Relaxed structures: amorphous Zr65Cu35

A learned potential made each cell by melting and quenching, and DFT then relaxed it at 0 K.

A cell of the glass, with its volume free (Cu34Zr64), relaxed in r2SCAN:
98
Lattice="12.3257 0 0 0 12.3257 0 0 0 12.3257" pbc="T T T"
Cu 4.37 4.653 0.086
Zr 1.642 4.915 0.157
Zr 7.015 0.195 0.349
Cu 9.152 5.302 0.532
Zr 8.593 9.856 0.548
Zr 10.207 0.028 0.571
Cu 9.575 2.763 0.696
Zr 1.785 9.704 1.032
Zr 5.228 9.713 1.049
Zr 4.907 2.342 1.079
Cu 0.48 12.095 1.203
Zr 11.082 7.431 1.276
Zr 1.756 2.137 1.473
Zr 7.711 7.43 1.624
Zr 11.52 4.435 1.82
Cu 6.803 4.797 1.795
Cu 11.426 1.782 2.043
Cu 3.224 4.393 2.388
Zr 4.736 6.671 2.402
Zr 1.621 6.994 2.539
Zr 7.949 1.923 2.724
Zr 11.367 10.024 2.655
Cu 2.606 11.806 2.662
Zr 5.259 12.216 2.896
Zr 8.018 10.817 2.952
Zr 8.924 5.043 3.398
Cu 10.172 0.147 3.494
Cu 3.399 1.995 3.531
Cu 6.159 8.829 3.506
Cu 9.123 8.176 3.664
Zr 3.497 9.48 3.728
Zr 5.54 3.856 3.845
Zr 0.644 0.653 3.908
Zr 11.455 7.021 4.141
Zr 1.37 4.188 4.181
Cu 6.856 6.518 4.296
Zr 10.8 2.821 4.515
Cu 3.622 5.672 4.61
Cu 5.66 1.538 4.894
Cu 10.064 10.236 4.93
Zr 0.837 10.214 5.172
Cu 5.589 10.593 5.173
Zr 7.894 0.04 5.339
Zr 3.277 0.215 5.552
Cu 3.551 3.157 5.644
Zr 8.067 3.109 5.749
Zr 1.759 7.485 5.746
Zr 7.81 8.999 5.818
Zr 4.833 7.959 5.886
Zr 10.921 0.097 6.134
Zr 8.901 6.058 6.381
Zr 11.8 5.144 6.488
Zr 0.814 2.368 6.561
Zr 5.794 5.158 6.566
Cu 3.355 10.086 6.737
Zr 11.018 8.557 6.848
Cu 5.543 12.241 6.912
Cu 1.156 12.028 7.164
Zr 2.725 5.124 7.284
Zr 5.425 2.442 7.418
Cu 9.235 10.665 7.411
Zr 10.493 2.773 8.028
Zr 8.006 0.645 8.131
Zr 5.935 10.031 8.138
Cu 2.971 2.584 8.201
Zr 6.718 7.121 8.323
Zr 1.233 9.661 8.331
Cu 0.815 6.907 8.361
Cu 8.819 8.541 8.569
Zr 7.755 3.91 8.654
Zr 3.696 7.728 8.674
Zr 3.371 12.217 8.866
Zr 10.407 6.227 9.014
Zr 11.179 12.187 9.05
Cu 0.965 1.455 9.13
Zr 0.522 4.274 9.341
Cu 11.064 9.365 9.547
Zr 5.014 4.801 9.705
Cu 2.535 5.747 10.075
Zr 8.563 10.752 10.112
Zr 5.7 1.435 10.253
Zr 9.068 1.529 10.545
Cu 7.842 5.816 10.518
Cu 9.798 4.116 10.702
Cu 5.797 11.089 10.703
Zr 2.869 2.638 10.832
Zr 3.33 9.811 10.782
Zr 6.528 8.483 10.918
Zr 0.851 11.49 10.919
Zr 0.664 7.809 10.957
Zr 9.537 7.691 11.27
Zr 12.029 2.332 11.496
Cu 11.468 5.539 11.616
Zr 7.235 3.557 11.908
Zr 3.608 7.32 12.055
Cu 6.165 6.183 12.176
Cu 11.33 9.849 12.172
Zr 3.501 12.321 12.277
